Relaxed structures: P-6m2 WN(10-10) on Pm-3m K3OI(100)

13 cells of WN(10-10) on 4 of K3OI(100), with [2-429] along [010]; the film is strained by +2.5% and +1.0% in the plane and −1.1% along its normal. The learned potential PET-MAD placed the film on the substrate, for up to three pairs of terminations. DFT then relaxed up to 6 Å on each side of the interface, with the rest of the substrate held and the rest of the film rigid, and the same atoms of each slab alone.

The interface (16 I, 48 K, 65 N, 16 O and 65 W atoms), relaxed in r2SCAN+rVV10:
210
Lattice="10.5163 0 0 0 10.5163 0 0 0 44.8" pbc="T T F"
K 2.632 2.629 6.57
K 7.89 2.629 6.57
K 2.632 7.887 6.57
K 7.89 7.887 6.57
I 5.254 0.002 6.66
I 10.512 0.002 6.66
I 5.254 5.26 6.66
I 10.512 5.26 6.66
O 2.634 2.631 9.097
O 7.892 2.631 9.097
O 2.634 7.889 9.097
O 7.892 7.889 9.097
K 2.624 0.001 9.159
K 7.882 0.001 9.159
K 0.012 2.636 9.155
K 5.27 2.636 9.155
K 2.624 5.259 9.159
K 7.882 5.259 9.159
K 0.012 7.894 9.155
K 5.27 7.894 9.155
I 0 0 11.753
I 5.258 0 11.753
K 2.629 2.629 11.753
K 7.887 2.629 11.753
I 0 5.258 11.753
I 5.258 5.258 11.753
K 2.629 7.887 11.753
K 7.887 7.887 11.753
K 2.629 0 14.382
K 7.887 0 14.382
K 0 2.629 14.382
O 2.629 2.629 14.382
K 5.258 2.629 14.382
O 7.887 2.629 14.382
K 2.629 5.258 14.382
K 7.887 5.258 14.382
K 0 7.887 14.382
O 2.629 7.887 14.382
K 5.258 7.887 14.382
O 7.887 7.887 14.382
I 0 0 17.011
I 5.258 0 17.011
K 2.629 2.629 17.011
K 7.887 2.629 17.011
I 0 5.258 17.011
I 5.258 5.258 17.011
K 2.629 7.887 17.011
K 7.887 7.887 17.011
K 2.629 0 19.64
K 7.887 0 19.64
K 0 2.629 19.64
O 2.629 2.629 19.64
K 5.258 2.629 19.64
O 7.887 2.629 19.64
K 2.629 5.258 19.64
K 7.887 5.258 19.64
K 0 7.887 19.64
O 2.629 7.887 19.64
K 5.258 7.887 19.64
O 7.887 7.887 19.64
K 2.625 2.629 22.231
K 2.632 7.879 22.247
K 7.889 2.637 22.251
I 5.271 5.269 22.275
I 10.505 5.264 22.281
K 7.9 7.888 22.314
I 5.273 10.511 22.267
I 10.515 10.505 22.274
O 2.63 2.611 24.663
O 7.874 2.631 24.721
O 2.665 7.87 24.712
O 7.905 7.914 24.866
K 7.978 0.016 25.106
K 5.267 2.586 25.113
K 10.496 2.673 25.146
K 7.802 5.265 25.147
K 0.028 7.81 25.139
K 5.277 7.97 25.094
K 2.595 10.49 25.138
K 2.686 5.255 25.17
N 1.007 0.458 27.803
N 5.029 1.285 27.797
N 9.107 2.059 27.831
N 6.633 3.709 27.809
N 0.171 4.484 27.802
N 4.209 5.317 27.807
N 8.288 6.089 27.82
N 1.758 6.913 27.832
N 5.804 7.738 27.83
N 9.921 8.545 27.819
N 3.419 9.376 27.82
N 7.44 10.18 27.82
N 2.605 2.9 27.861
W 3.001 0.896 28.544
W 7.023 1.684 28.505
W 4.652 3.3 28.54
W 8.697 4.072 28.525
W 10.265 6.534 28.536
W 3.778 7.335 28.513
W 7.876 8.137 28.459
W 1.423 8.941 28.519
W 5.44 9.747 28.544
W 9.489 0.063 28.56
W 0.583 2.475 28.558
W 2.192 4.882 28.578
W 6.235 5.726 28.556
N 4.196 0.087 30.184
N 8.158 0.917 30.183
N 1.776 1.674 30.2
N 5.851 2.472 30.179
N 9.89 3.287 30.193
N 3.516 4.063 30.206
N 7.536 4.853 30.183
N 0.891 5.756 30.198
N 4.912 6.589 30.19
N 9.059 7.348 30.166
N 2.597 8.15 30.182
N 6.716 8.904 30.16
N 0.293 9.699 30.189
W 6.208 0.413 30.925
W 10.237 1.188 30.912
W 1.434 3.75 30.932
W 5.49 4.577 30.921
W 2.95 6.051 30.936
W 7.004 6.868 30.892
W 4.658 8.596 30.925
W 8.721 9.43 30.894
W 3.8 2.059 30.955
W 7.872 2.893 30.956
W 9.47 5.308 30.956
W 0.573 7.729 30.961
W 2.228 10.193 30.957
N 0.985 0.456 32.588
N 5.029 1.265 32.588
N 9.074 2.074 32.588
N 2.602 2.883 32.588
N 6.647 3.692 32.588
N 0.176 4.501 32.588
N 4.22 5.31 32.588
N 8.265 6.119 32.588
N 1.793 6.928 32.588
N 5.838 7.737 32.588
N 9.883 8.546 32.588
N 3.411 9.355 32.588
N 7.456 10.164 32.588
W 9.48 0.054 33.392
W 3.008 0.863 33.392
W 7.053 1.672 33.392
W 0.582 2.481 33.392
W 4.626 3.29 33.392
W 8.671 4.099 33.392
W 2.199 4.908 33.392
W 6.244 5.717 33.392
W 10.289 6.526 33.392
W 3.817 7.335 33.392
W 7.862 8.144 33.392
W 1.39 8.953 33.392
W 5.435 9.762 33.392
N 4.224 0.053 35.01
N 8.268 0.862 35.01
N 1.797 1.671 35.01
N 5.842 2.48 35.01
N 9.886 3.289 35.01
N 3.415 4.098 35.01
N 7.46 4.907 35.01
N 0.988 5.716 35.01
N 5.033 6.525 35.01
N 9.078 7.334 35.01
N 2.606 8.143 35.01
N 6.651 8.952 35.01
N 0.179 9.761 35.01
W 6.25 0.457 35.846
W 10.295 1.265 35.846
W 3.824 2.074 35.846
W 7.868 2.883 35.846
W 1.397 3.692 35.846
W 5.441 4.501 35.846
W 9.486 5.31 35.846
W 3.015 6.119 35.846
W 7.059 6.928 35.846
W 0.588 7.737 35.846
W 4.633 8.546 35.846
W 8.677 9.355 35.846
W 2.206 10.164 35.846
N 0.991 0.455 37.486
N 5.036 1.264 37.486
N 9.081 2.073 37.486
N 2.609 2.882 37.486
N 6.654 3.691 37.486
N 0.182 4.5 37.486
N 4.227 5.309 37.486
N 8.272 6.118 37.486
N 1.8 6.927 37.486
N 5.845 7.736 37.486
N 9.89 8.545 37.486
N 3.418 9.354 37.486
N 7.463 10.163 37.486
W 9.482 0.052 38.162
W 3.01 0.861 38.162
W 7.055 1.67 38.162
W 0.583 2.479 38.162
W 4.628 3.288 38.162
W 8.673 4.097 38.162
W 2.201 4.906 38.162
W 6.246 5.715 38.162
W 10.291 6.524 38.162
W 3.819 7.333 38.162
W 7.864 8.142 38.162
W 1.392 8.951 38.162
W 5.437 9.76 38.162

The strained slab of P-6m2 WN(10-10) alone (65 N and 65 W atoms), relaxed in r2SCAN+rVV10:
130
Lattice="10.5163 0 0 0 10.5163 0 0 0 24" pbc="T T F"
N 0.988 0.459 6.827
N 5.032 1.268 6.827
N 9.077 2.077 6.827
N 2.606 2.886 6.828
N 6.65 3.695 6.828
N 0.179 4.504 6.827
N 4.224 5.313 6.827
N 8.268 6.122 6.827
N 1.797 6.931 6.827
N 5.841 7.74 6.828
N 9.886 8.549 6.827
N 3.414 9.358 6.827
N 7.459 10.167 6.827
W 9.481 0.054 7.513
W 3.011 0.864 7.513
W 7.055 1.673 7.514
W 0.583 2.481 7.513
W 4.628 3.291 7.513
W 8.673 4.1 7.513
W 2.201 4.908 7.513
W 6.246 5.717 7.513
W 10.291 6.527 7.514
W 3.818 7.335 7.513
W 7.863 8.144 7.514
W 1.392 8.954 7.513
W 5.437 9.762 7.513
N 4.224 0.054 9.171
N 8.268 0.864 9.171
N 1.796 1.673 9.17
N 5.839 2.482 9.171
N 9.884 3.291 9.171
N 3.414 4.1 9.171
N 7.459 4.908 9.171
N 0.988 5.717 9.171
N 5.032 6.527 9.171
N 9.076 7.336 9.171
N 2.604 8.145 9.171
N 6.649 8.954 9.171
N 0.178 9.762 9.171
W 6.246 0.46 9.913
W 10.29 1.268 9.914
W 3.818 2.076 9.914
W 7.863 2.885 9.913
W 1.391 3.694 9.913
W 5.437 4.504 9.914
W 9.482 5.313 9.913
W 3.01 6.122 9.914
W 7.054 6.931 9.913
W 0.582 7.739 9.913
W 4.627 8.548 9.914
W 8.672 9.357 9.914
W 2.201 10.166 9.913
N 0.986 0.458 11.571
N 5.031 1.267 11.571
N 9.075 2.076 11.571
N 2.604 2.885 11.571
N 6.649 3.694 11.571
N 0.177 4.503 11.571
N 4.222 5.312 11.571
N 8.266 6.121 11.571
N 1.795 6.929 11.571
N 5.84 7.738 11.571
N 9.884 8.547 11.571
N 3.413 9.356 11.571
N 7.457 10.165 11.571
W 9.481 0.056 12.375
W 3.01 0.865 12.375
W 7.054 1.674 12.375
W 0.583 2.483 12.375
W 4.628 3.292 12.375
W 8.672 4.101 12.375
W 2.201 4.91 12.375
W 6.245 5.718 12.375
W 10.29 6.527 12.375
W 3.819 7.336 12.375
W 7.863 8.145 12.375
W 1.392 8.954 12.375
W 5.436 9.763 12.375
N 4.225 0.055 13.993
N 8.27 0.864 13.993
N 1.798 1.673 13.993
N 5.843 2.482 13.993
N 9.888 3.291 13.993
N 3.416 4.099 13.993
N 7.461 4.909 13.993
N 0.989 5.717 13.993
N 5.034 6.526 13.993
N 9.079 7.335 13.993
N 2.607 8.144 13.993
N 6.652 8.953 13.993
N 0.181 9.762 13.993
W 6.252 0.458 14.829
W 10.297 1.267 14.829
W 3.825 2.076 14.829
W 7.87 2.885 14.829
W 1.398 3.694 14.829
W 5.443 4.503 14.829
W 9.488 5.312 14.829
W 3.016 6.121 14.829
W 7.061 6.93 14.829
W 0.589 7.739 14.829
W 4.634 8.548 14.829
W 8.679 9.357 14.829
W 2.207 10.165 14.829
N 0.993 0.457 16.469
N 5.037 1.266 16.469
N 9.082 2.075 16.469
N 2.611 2.884 16.469
N 6.655 3.693 16.469
N 0.184 4.502 16.469
N 4.229 5.311 16.469
N 8.273 6.12 16.469
N 1.802 6.929 16.469
N 5.846 7.737 16.469
N 9.891 8.546 16.469
N 3.42 9.355 16.469
N 7.464 10.164 16.469
W 9.483 0.054 17.145
W 3.012 0.863 17.145
W 7.056 1.672 17.145
W 0.585 2.481 17.145
W 4.63 3.29 17.145
W 8.674 4.099 17.145
W 2.203 4.908 17.145
W 6.247 5.717 17.145
W 10.292 6.526 17.145
W 3.821 7.335 17.145
W 7.865 8.143 17.145
W 1.394 8.952 17.145
W 5.438 9.761 17.145

The interface (16 I, 48 K, 65 N, 16 O and 65 W atoms), relaxed in r2SCAN+rVV10:
210
Lattice="10.5163 0 0 0 10.5163 0 0 0 44.8" pbc="T T F"
K 2.631 0.004 6.54
K 7.889 0.004 6.54
K 0.005 2.63 6.544
K 5.264 2.63 6.544
K 2.631 5.262 6.54
K 7.889 5.262 6.54
K 0.005 7.888 6.544
K 5.264 7.888 6.544
O 2.628 2.628 6.676
O 7.886 2.628 6.676
O 2.628 7.886 6.676
O 7.886 7.886 6.676
I 5.256 5.254 9.183
I 10.514 5.254 9.183
I 5.256 10.513 9.183
I 10.514 10.513 9.183
K 2.623 2.627 9.251
K 7.881 2.627 9.251
K 2.623 7.885 9.251
K 7.881 7.885 9.251
K 2.629 0 11.86
K 7.887 0 11.86
K 0 2.629 11.86
O 2.629 2.629 11.86
K 5.258 2.629 11.86
O 7.887 2.629 11.86
K 2.629 5.258 11.86
K 7.887 5.258 11.86
K 0 7.887 11.86
O 2.629 7.887 11.86
K 5.258 7.887 11.86
O 7.887 7.887 11.86
I 0 0 14.489
I 5.258 0 14.489
K 2.629 2.629 14.489
K 7.887 2.629 14.489
I 0 5.258 14.489
I 5.258 5.258 14.489
K 2.629 7.887 14.489
K 7.887 7.887 14.489
K 2.629 0 17.119
K 7.887 0 17.119
K 0 2.629 17.119
O 2.629 2.629 17.119
K 5.258 2.629 17.119
O 7.887 2.629 17.119
K 2.629 5.258 17.119
K 7.887 5.258 17.119
K 0 7.887 17.119
O 2.629 7.887 17.119
K 5.258 7.887 17.119
O 7.887 7.887 17.119
I 0 0 19.748
I 5.258 0 19.748
K 2.629 2.629 19.748
K 7.887 2.629 19.748
I 0 5.258 19.748
I 5.258 5.258 19.748
K 2.629 7.887 19.748
K 7.887 7.887 19.748
K 2.625 0 22.405
K 7.891 0.002 22.397
O 2.624 2.631 22.368
K 5.257 2.627 22.399
O 7.883 2.631 22.369
K 10.51 2.645 22.423
K 2.619 5.256 22.424
K 7.889 5.259 22.421
O 2.628 7.882 22.365
K 5.262 7.875 22.408
O 7.891 7.889 22.369
K 10.514 7.887 22.417
I 10.508 0.021 24.681
I 5.27 5.237 24.691
I 10.487 5.272 24.733
I 5.27 10.506 24.661
K 2.647 2.632 25.085
K 7.86 2.61 25.107
K 2.622 7.879 25.071
K 7.896 7.909 25.102
N 4.77 0.148 28.02
N 8.816 0.965 27.968
N 2.34 1.766 27.955
N 6.404 2.57 27.965
N 10.444 3.377 27.977
N 3.935 4.181 27.977
N 7.996 4.996 27.982
N 1.564 5.819 27.986
N 5.584 6.624 27.985
N 9.597 7.437 27.966
N 3.163 8.236 27.959
N 7.204 9.039 27.955
N 0.729 9.844 28.004
W 6.826 0.553 28.666
W 0.346 1.339 28.658
W 4.372 2.149 28.701
W 8.414 2.991 28.708
W 1.914 3.812 28.675
W 5.955 4.601 28.658
W 10.04 5.403 28.657
W 3.593 6.197 28.667
W 7.607 7.002 28.693
W 1.131 7.835 28.704
W 5.162 8.664 28.68
W 9.191 9.454 28.662
W 2.737 10.259 28.681
N 1.534 0.562 30.326
N 5.699 1.31 30.34
N 9.723 2.106 30.326
N 3.061 3.028 30.332
N 7.09 3.844 30.335
N 0.715 4.607 30.327
N 4.769 5.4 30.328
N 8.87 6.178 30.326
N 2.463 6.97 30.336
N 6.378 7.846 30.323
N 10.308 8.697 30.339
N 3.921 9.465 30.333
N 8.013 10.255 30.321
W 9.175 4.133 31.049
W 0.374 6.695 31.049
W 10.038 0.152 31.107
W 3.603 1.018 31.053
W 7.665 1.84 31.066
W 1.131 2.581 31.102
W 5.119 3.301 31.064
W 2.741 4.994 31.108
W 6.819 5.845 31.079
W 4.401 7.463 31.091
W 8.37 8.192 31.087
W 1.885 8.967 31.052
W 5.96 9.826 31.086
N 4.77 0.145 32.732
N 8.815 0.954 32.732
N 2.343 1.763 32.732
N 6.388 2.572 32.732
N 10.433 3.381 32.732
N 3.961 4.19 32.732
N 8.006 4.999 32.732
N 1.534 5.808 32.732
N 5.579 6.617 32.732
N 9.624 7.426 32.732
N 3.152 8.235 32.732
N 7.197 9.044 32.732
N 0.725 9.853 32.732
W 6.794 0.552 33.536
W 0.322 1.361 33.536
W 4.367 2.17 33.536
W 8.412 2.979 33.536
W 1.94 3.788 33.536
W 5.985 4.597 33.536
W 10.03 5.406 33.536
W 3.558 6.215 33.536
W 7.603 7.024 33.536
W 1.131 7.833 33.536
W 5.176 8.642 33.536
W 9.221 9.451 33.536
W 2.749 10.26 33.536
N 1.538 0.551 35.154
N 5.582 1.36 35.154
N 9.627 2.169 35.154
N 3.156 2.978 35.154
N 7.2 3.787 35.154
N 0.729 4.596 35.154
N 4.774 5.405 35.154
N 8.818 6.214 35.154
N 2.347 7.023 35.154
N 6.392 7.832 35.154
N 10.436 8.64 35.154
N 3.965 9.45 35.154
N 8.009 10.258 35.154
W 10.036 0.145 35.991
W 3.565 0.954 35.991
W 7.609 1.763 35.991
W 1.138 2.572 35.991
W 5.182 3.381 35.991
W 9.227 4.19 35.991
W 2.756 4.999 35.991
W 6.8 5.808 35.991
W 0.329 6.617 35.991
W 4.373 7.426 35.991
W 8.418 8.235 35.991
W 1.947 9.044 35.991
W 5.991 9.853 35.991
N 4.777 0.144 37.63
N 8.822 0.953 37.63
N 2.35 1.762 37.63
N 6.395 2.571 37.63
N 10.44 3.38 37.63
N 3.968 4.189 37.63
N 8.013 4.998 37.63
N 1.541 5.807 37.63
N 5.586 6.616 37.63
N 9.631 7.425 37.63
N 3.159 8.234 37.63
N 7.204 9.043 37.63
N 0.732 9.852 37.63
W 6.796 0.55 38.306
W 0.324 1.359 38.306
W 4.369 2.168 38.306
W 8.414 2.977 38.306
W 1.942 3.786 38.306
W 5.987 4.595 38.306
W 10.031 5.404 38.306
W 3.56 6.213 38.306
W 7.605 7.022 38.306
W 1.133 7.831 38.306
W 5.178 8.64 38.306
W 9.223 9.449 38.306
W 2.751 10.258 38.306
